Relaxed structures from a DFT study of NO adsorbed on Si-terminated CoSi2(111)

They can include metastable forms and reference structures, such as a clean host or a free molecule. Learned potentials proposed many of the starting structures, and made any amorphous part.

A slab (Co36NOSi72), relaxed in rev-vdW-DF2 with the first 54 atoms held:
110
Lattice="11.3475 0 0 -5.6737 9.8272 0 0 0 25" pbc="T T F"
Si 0 2.184 6
Si 3.783 2.184 6
Si 7.565 2.184 6
Si -1.891 5.46 6
Si 1.891 5.46 6
Si 5.674 5.46 6
Si -3.782 8.735 6
Si 0 8.735 6
Si 3.783 8.735 6
Co 1.891 1.092 6.772
Co 5.674 1.092 6.772
Co 9.456 1.092 6.772
Co 0 4.368 6.772
Co 3.783 4.368 6.772
Co 7.565 4.368 6.772
Co -1.891 7.643 6.772
Co 1.891 7.643 6.772
Co 5.674 7.643 6.772
Si 0 0 7.544
Si 3.783 0 7.544
Si 7.565 0 7.544
Si -1.891 3.276 7.544
Si 1.891 3.276 7.544
Si 5.674 3.276 7.544
Si -3.783 6.552 7.544
Si 0 6.552 7.544
Si 3.783 6.552 7.544
Si 1.891 1.092 9.088
Si 5.674 1.092 9.088
Si 9.456 1.092 9.088
Si 0 4.368 9.088
Si 3.783 4.368 9.088
Si 7.565 4.368 9.088
Si -1.891 7.643 9.088
Si 1.891 7.643 9.088
Si 5.674 7.643 9.088
Co 0 0 9.861
Co 3.783 0 9.861
Co 7.565 0 9.861
Co -1.891 3.276 9.861
Co 1.891 3.276 9.861
Co 5.674 3.276 9.861
Co -3.783 6.552 9.861
Co 0 6.552 9.861
Co 3.783 6.552 9.861
Si 0 2.184 10.633
Si 3.783 2.184 10.633
Si 7.565 2.184 10.633
Si -1.891 5.46 10.633
Si 1.891 5.46 10.633
Si 5.674 5.46 10.633
Si -3.782 8.735 10.633
Si 0 8.735 10.633
Si 3.783 8.735 10.633
Si -1.855 3.265 12.185
Si 1.931 3.273 12.197
Si 5.714 3.256 12.19
Si -3.751 6.534 12.19
Si 0.029 6.537 12.196
Si 3.803 6.528 12.196
Si -5.65 9.817 12.194
Si -1.857 9.815 12.19
Si 1.922 9.806 12.182
Co 0.042 2.188 12.933
Co 3.82 2.176 12.942
Co 7.602 2.162 12.933
Co -1.864 5.446 12.945
Co 5.701 5.441 12.934
Co -3.755 8.722 12.927
Co 0.03 8.725 12.94
Co 3.798 8.709 12.941
Co 1.905 5.451 12.963
Si 1.92 1.084 13.702
Si 5.708 1.079 13.714
Si 9.495 1.077 13.681
Si 7.585 4.347 13.704
Si 3.799 4.362 13.722
Si -1.865 7.632 13.704
Si 1.905 7.639 13.748
Si 5.694 7.628 13.699
Si 0.01 4.353 13.752
Si 7.613 2.167 15.216
Si -3.735 8.711 15.229
Si 0.002 8.727 15.245
Si 0.036 2.167 15.256
Si 3.821 2.182 15.256
Si 5.696 5.435 15.251
Si -1.876 5.455 15.261
Si 1.869 5.475 15.287
Si 3.792 8.704 15.258
Co 9.555 1.045 16.002
Co 1.939 1.089 16.006
Co 5.732 1.093 16.02
Co 7.579 4.332 16.001
Co 3.77 4.377 16.027
Co -1.87 7.634 16.011
Co 5.695 7.613 15.996
Co -0.024 4.328 16.087
Co 1.904 7.689 16.086
Si -5.548 9.761 16.631
Si 1.908 3.27 16.697
Si 5.652 3.284 16.681
Si -3.768 6.526 16.692
Si 0.007 6.537 16.726
Si 3.796 6.548 16.699
Si -1.857 9.825 16.692
Si 9.413 3.266 16.824
Si 7.512 0.02 16.909
N 8.835 1.028 17.695
O 8.792 2.301 18.225

A slab (Co36NOSi72), relaxed in rev-vdW-DF2 with the first 54 atoms held:
110
Lattice="11.3475 0 0 -5.6737 9.8272 0 0 0 25" pbc="T T F"
Si 0 2.184 6
Si 3.783 2.184 6
Si 7.565 2.184 6
Si -1.891 5.46 6
Si 1.891 5.46 6
Si 5.674 5.46 6
Si -3.782 8.735 6
Si 0 8.735 6
Si 3.783 8.735 6
Co 1.891 1.092 6.772
Co 5.674 1.092 6.772
Co 9.456 1.092 6.772
Co 0 4.368 6.772
Co 3.783 4.368 6.772
Co 7.565 4.368 6.772
Co -1.891 7.643 6.772
Co 1.891 7.643 6.772
Co 5.674 7.643 6.772
Si 0 0 7.544
Si 3.783 0 7.544
Si 7.565 0 7.544
Si -1.891 3.276 7.544
Si 1.891 3.276 7.544
Si 5.674 3.276 7.544
Si -3.783 6.552 7.544
Si 0 6.552 7.544
Si 3.783 6.552 7.544
Si 1.891 1.092 9.088
Si 5.674 1.092 9.088
Si 9.456 1.092 9.088
Si 0 4.368 9.088
Si 3.783 4.368 9.088
Si 7.565 4.368 9.088
Si -1.891 7.643 9.088
Si 1.891 7.643 9.088
Si 5.674 7.643 9.088
Co 0 0 9.861
Co 3.783 0 9.861
Co 7.565 0 9.861
Co -1.891 3.276 9.861
Co 1.891 3.276 9.861
Co 5.674 3.276 9.861
Co -3.783 6.552 9.861
Co 0 6.552 9.861
Co 3.783 6.552 9.861
Si 0 2.184 10.633
Si 3.783 2.184 10.633
Si 7.565 2.184 10.633
Si -1.891 5.46 10.633
Si 1.891 5.46 10.633
Si 5.674 5.46 10.633
Si -3.782 8.735 10.633
Si 0 8.735 10.633
Si 3.783 8.735 10.633
Si 9.448 3.231 12.211
Si 1.864 3.286 12.19
Si 5.694 3.29 12.168
Si -3.743 6.54 12.194
Si 0.027 6.492 12.184
Si 3.825 6.556 12.197
Si -5.64 9.824 12.198
Si -1.913 9.785 12.152
Si 1.939 9.805 12.166
Co 3.735 2.192 12.885
Co 1.93 5.462 12.949
Co 0.017 8.665 12.879
Co 0.003 2.166 12.987
Co -1.868 5.427 12.954
Co 5.712 5.457 12.962
Co -3.76 8.726 12.955
Co 3.815 8.748 12.96
Co 7.54 2.139 13.065
Si 5.59 1.036 13.384
Si 0.033 4.362 13.739
Si 3.809 4.36 13.697
Si -1.867 7.626 13.713
Si 1.928 7.643 13.705
Si 5.701 7.651 13.734
Si 1.914 1.089 13.752
Si 9.492 1.08 13.791
Si 7.596 4.379 13.752
Si 3.89 2.211 15.195
Si 0.088 8.722 15.16
Si 0.095 2.164 15.326
Si -1.806 5.511 15.286
Si 1.991 5.501 15.266
Si 5.772 5.522 15.288
Si -3.72 8.75 15.267
Si 3.879 8.764 15.279
Si 7.817 2.322 15.35
Co 5.933 1.201 15.52
Co 0.108 4.389 16.04
Co 3.903 4.374 16.001
Co -1.778 7.732 16.028
Co 1.954 7.723 16.028
Co 5.748 7.688 16.043
Co 2.091 1.099 16.084
Co 7.653 4.441 16.081
Co 9.519 1.091 16.157
Si 4.102 0.092 16.74
Si 5.772 3.241 16.732
Si 1.997 3.308 16.692
Si -3.67 6.623 16.74
Si 0.079 6.575 16.695
Si 3.831 6.565 16.698
Si 0.132 0.055 16.764
Si -1.771 3.351 16.786
Si 7.508 0.054 16.856
N 5.774 0.791 17.403
O 5.727 2.083 18.061

A slab (Co36NOSi72), relaxed in rev-vdW-DF2 with the first 54 atoms held:
110
Lattice="11.3475 0 0 -5.6737 9.8272 0 0 0 25" pbc="T T F"
Si 0 2.184 6
Si 3.783 2.184 6
Si 7.565 2.184 6
Si -1.891 5.46 6
Si 1.891 5.46 6
Si 5.674 5.46 6
Si -3.782 8.735 6
Si 0 8.735 6
Si 3.783 8.735 6
Co 1.891 1.092 6.772
Co 5.674 1.092 6.772
Co 9.456 1.092 6.772
Co 0 4.368 6.772
Co 3.783 4.368 6.772
Co 7.565 4.368 6.772
Co -1.891 7.643 6.772
Co 1.891 7.643 6.772
Co 5.674 7.643 6.772
Si 0 0 7.544
Si 3.783 0 7.544
Si 7.565 0 7.544
Si -1.891 3.276 7.544
Si 1.891 3.276 7.544
Si 5.674 3.276 7.544
Si -3.783 6.552 7.544
Si 0 6.552 7.544
Si 3.783 6.552 7.544
Si 1.891 1.092 9.088
Si 5.674 1.092 9.088
Si 9.456 1.092 9.088
Si 0 4.368 9.088
Si 3.783 4.368 9.088
Si 7.565 4.368 9.088
Si -1.891 7.643 9.088
Si 1.891 7.643 9.088
Si 5.674 7.643 9.088
Co 0 0 9.861
Co 3.783 0 9.861
Co 7.565 0 9.861
Co -1.891 3.276 9.861
Co 1.891 3.276 9.861
Co 5.674 3.276 9.861
Co -3.783 6.552 9.861
Co 0 6.552 9.861
Co 3.783 6.552 9.861
Si 0 2.184 10.633
Si 3.783 2.184 10.633
Si 7.565 2.184 10.633
Si -1.891 5.46 10.633
Si 1.891 5.46 10.633
Si 5.674 5.46 10.633
Si -3.782 8.735 10.633
Si 0 8.735 10.633
Si 3.783 8.735 10.633
Si -1.865 3.278 12.196
Si 1.916 3.257 12.186
Si 5.704 3.258 12.187
Si -3.747 6.537 12.189
Si 0.026 6.536 12.174
Si 3.811 6.539 12.186
Si -5.637 9.806 12.196
Si -1.861 9.803 12.189
Si 1.902 9.803 12.196
Co 0.022 2.17 12.931
Co 3.809 2.165 12.929
Co 7.588 2.171 12.936
Co 1.918 5.444 12.924
Co 5.703 5.445 12.929
Co 3.806 8.723 12.931
Co -1.861 5.466 12.968
Co -3.746 8.714 12.958
Co 0.01 8.706 12.969
Si 1.912 1.082 13.706
Si 5.695 1.076 13.712
Si 9.473 1.082 13.707
Si 0.026 4.36 13.707
Si 3.811 4.351 13.693
Si 7.589 4.357 13.712
Si 1.911 7.624 13.707
Si 5.692 7.63 13.706
Si -1.874 7.633 13.779
Si 0.014 2.176 15.241
Si 3.799 2.179 15.233
Si 1.956 5.422 15.209
Si 5.686 5.447 15.233
Si 3.796 8.727 15.241
Si 7.576 2.178 15.255
Si -1.857 5.476 15.279
Si -3.742 8.712 15.284
Si 0.003 8.697 15.279
Co 1.892 1.08 16.005
Co 5.687 1.067 16.015
Co 9.471 1.083 16.014
Co 3.814 4.349 16.004
Co 0.027 4.364 16.009
Co 7.593 4.369 16.015
Co 1.908 7.622 16.009
Co 5.684 7.648 16.005
Co -1.886 7.64 16.267
Si 11.342 0.003 16.697
Si 3.773 0.094 16.704
Si -1.875 3.261 16.677
Si 1.912 3.263 16.676
Si 5.696 3.263 16.695
Si 3.804 6.54 16.676
Si 7.479 6.513 16.704
Si 1.912 9.82 16.677
Si 0.169 6.454 16.783
N -1.145 7.212 17.858
O -1.372 7.341 19.042

A slab (Co36NOSi72), relaxed in rev-vdW-DF2 with the first 54 atoms held:
110
Lattice="11.3475 0 0 -5.6737 9.8272 0 0 0 25" pbc="T T F"
Si 0 2.184 6
Si 3.783 2.184 6
Si 7.565 2.184 6
Si -1.891 5.46 6
Si 1.891 5.46 6
Si 5.674 5.46 6
Si -3.782 8.735 6
Si 0 8.735 6
Si 3.783 8.735 6
Co 1.891 1.092 6.772
Co 5.674 1.092 6.772
Co 9.456 1.092 6.772
Co 0 4.368 6.772
Co 3.783 4.368 6.772
Co 7.565 4.368 6.772
Co -1.891 7.643 6.772
Co 1.891 7.643 6.772
Co 5.674 7.643 6.772
Si 0 0 7.544
Si 3.783 0 7.544
Si 7.565 0 7.544
Si -1.891 3.276 7.544
Si 1.891 3.276 7.544
Si 5.674 3.276 7.544
Si -3.783 6.552 7.544
Si 0 6.552 7.544
Si 3.783 6.552 7.544
Si 1.891 1.092 9.088
Si 5.674 1.092 9.088
Si 9.456 1.092 9.088
Si 0 4.368 9.088
Si 3.783 4.368 9.088
Si 7.565 4.368 9.088
Si -1.891 7.643 9.088
Si 1.891 7.643 9.088
Si 5.674 7.643 9.088
Co 0 0 9.861
Co 3.783 0 9.861
Co 7.565 0 9.861
Co -1.891 3.276 9.861
Co 1.891 3.276 9.861
Co 5.674 3.276 9.861
Co -3.783 6.552 9.861
Co 0 6.552 9.861
Co 3.783 6.552 9.861
Si 0 2.184 10.633
Si 3.783 2.184 10.633
Si 7.565 2.184 10.633
Si -1.891 5.46 10.633
Si 1.891 5.46 10.633
Si 5.674 5.46 10.633
Si -3.782 8.735 10.633
Si 0 8.735 10.633
Si 3.783 8.735 10.633
Si -1.869 3.264 12.19
Si 1.919 3.26 12.187
Si 5.705 3.266 12.191
Si -3.758 6.535 12.175
Si 0.012 6.522 12.196
Si 3.821 6.524 12.197
Si -5.649 9.809 12.187
Si -1.86 9.809 12.187
Si 1.918 9.821 12.195
Co 0.023 2.171 12.928
Co 3.809 2.171 12.93
Co 1.915 5.438 12.934
Co -3.756 8.722 12.927
Co 0.027 8.714 12.928
Co 3.807 8.716 12.931
Co 7.589 2.182 12.957
Co -1.89 5.438 12.968
Co 5.716 5.44 12.97
Si 1.911 1.089 13.694
Si 5.692 1.077 13.704
Si 9.478 1.079 13.705
Si 0.016 4.357 13.71
Si 3.805 4.357 13.713
Si -1.875 7.633 13.706
Si 1.911 7.625 13.703
Si 5.7 7.635 13.706
Si 7.582 4.351 13.778
Si 0.021 2.165 15.232
Si 3.793 2.165 15.235
Si 0.015 8.715 15.237
Si 3.801 8.717 15.241
Si -3.768 8.778 15.212
Si 7.58 2.193 15.283
Si -1.907 5.449 15.279
Si 1.908 5.435 15.252
Si 5.718 5.448 15.28
Co 1.905 1.098 16.005
Co 5.696 1.064 16.005
Co 9.462 1.067 16.005
Co -0.002 4.361 16.013
Co 3.811 4.359 16.017
Co -1.886 7.639 16.009
Co 1.907 7.627 16.009
Co 5.699 7.637 16.009
Co 7.575 4.34 16.264
Si 0.009 0.001 16.676
Si 3.793 0 16.674
Si -1.807 3.195 16.699
Si 5.608 3.191 16.702
Si 1.9 3.277 16.698
Si 0.015 6.549 16.67
Si 3.787 6.548 16.679
Si 1.902 9.797 16.689
Si -3.769 6.72 16.782
N 7.571 5.204 17.855
O 7.573 4.939 19.038

A slab (Co36NOSi72), relaxed in rev-vdW-DF2 with the first 54 atoms held:
110
Lattice="11.3475 0 0 -5.6737 9.8272 0 0 0 25" pbc="T T F"
Si 0 2.184 6
Si 3.783 2.184 6
Si 7.565 2.184 6
Si -1.891 5.46 6
Si 1.891 5.46 6
Si 5.674 5.46 6
Si -3.782 8.735 6
Si 0 8.735 6
Si 3.783 8.735 6
Co 1.891 1.092 6.772
Co 5.674 1.092 6.772
Co 9.456 1.092 6.772
Co 0 4.368 6.772
Co 3.783 4.368 6.772
Co 7.565 4.368 6.772
Co -1.891 7.643 6.772
Co 1.891 7.643 6.772
Co 5.674 7.643 6.772
Si 0 0 7.544
Si 3.783 0 7.544
Si 7.565 0 7.544
Si -1.891 3.276 7.544
Si 1.891 3.276 7.544
Si 5.674 3.276 7.544
Si -3.783 6.552 7.544
Si 0 6.552 7.544
Si 3.783 6.552 7.544
Si 1.891 1.092 9.088
Si 5.674 1.092 9.088
Si 9.456 1.092 9.088
Si 0 4.368 9.088
Si 3.783 4.368 9.088
Si 7.565 4.368 9.088
Si -1.891 7.643 9.088
Si 1.891 7.643 9.088
Si 5.674 7.643 9.088
Co 0 0 9.861
Co 3.783 0 9.861
Co 7.565 0 9.861
Co -1.891 3.276 9.861
Co 1.891 3.276 9.861
Co 5.674 3.276 9.861
Co -3.783 6.552 9.861
Co 0 6.552 9.861
Co 3.783 6.552 9.861
Si 0 2.184 10.633
Si 3.783 2.184 10.633
Si 7.565 2.184 10.633
Si -1.891 5.46 10.633
Si 1.891 5.46 10.633
Si 5.674 5.46 10.633
Si -3.782 8.735 10.633
Si 0 8.735 10.633
Si 3.783 8.735 10.633
Si -1.859 3.268 12.192
Si 1.92 3.257 12.191
Si 5.708 3.258 12.19
Si -3.756 6.537 12.181
Si 0.039 6.539 12.182
Si 3.816 6.532 12.196
Si -5.654 9.801 12.196
Si -1.861 9.801 12.193
Si 1.939 9.809 12.197
Co 0.024 2.167 12.933
Co 3.809 2.167 12.93
Co 7.601 2.172 12.939
Co 1.919 5.444 12.941
Co 5.707 5.444 12.94
Co -1.864 5.457 12.931
Co -3.772 8.715 12.947
Co 0.051 8.724 12.935
Co 3.809 8.703 12.964
Si 1.91 1.077 13.703
Si 5.702 1.084 13.704
Si 9.48 1.071 13.72
Si 0.015 4.356 13.698
Si 3.807 4.359 13.703
Si 7.595 4.364 13.713
Si -1.862 7.645 13.68
Si 1.905 7.62 13.751
Si 5.698 7.617 13.752
Si 3.808 2.198 15.232
Si 5.69 5.427 15.245
Si -1.86 5.471 15.215
Si 0.014 2.17 15.25
Si 7.607 2.176 15.254
Si 1.918 5.435 15.257
Si -3.784 8.718 15.264
Si 0.026 8.735 15.259
Si 3.808 8.666 15.289
Co 9.48 1.038 16.024
Co 1.899 1.086 16.002
Co 5.718 1.101 16.009
Co -0.002 4.357 15.993
Co 3.806 4.355 16.009
Co 7.617 4.377 16.018
Co -1.861 7.721 15.997
Co 1.867 7.602 16.084
Co 5.741 7.593 16.09
Si 3.809 0.114 16.639
Si 9.472 3.224 16.669
Si 1.895 3.271 16.692
Si 5.706 3.28 16.691
Si 3.791 6.535 16.726
Si -5.652 9.814 16.707
Si 1.912 9.814 16.694
Si -0.016 6.486 16.816
Si 7.578 6.458 16.907
N -2.24 7.111 17.693
O -1.156 6.431 18.217
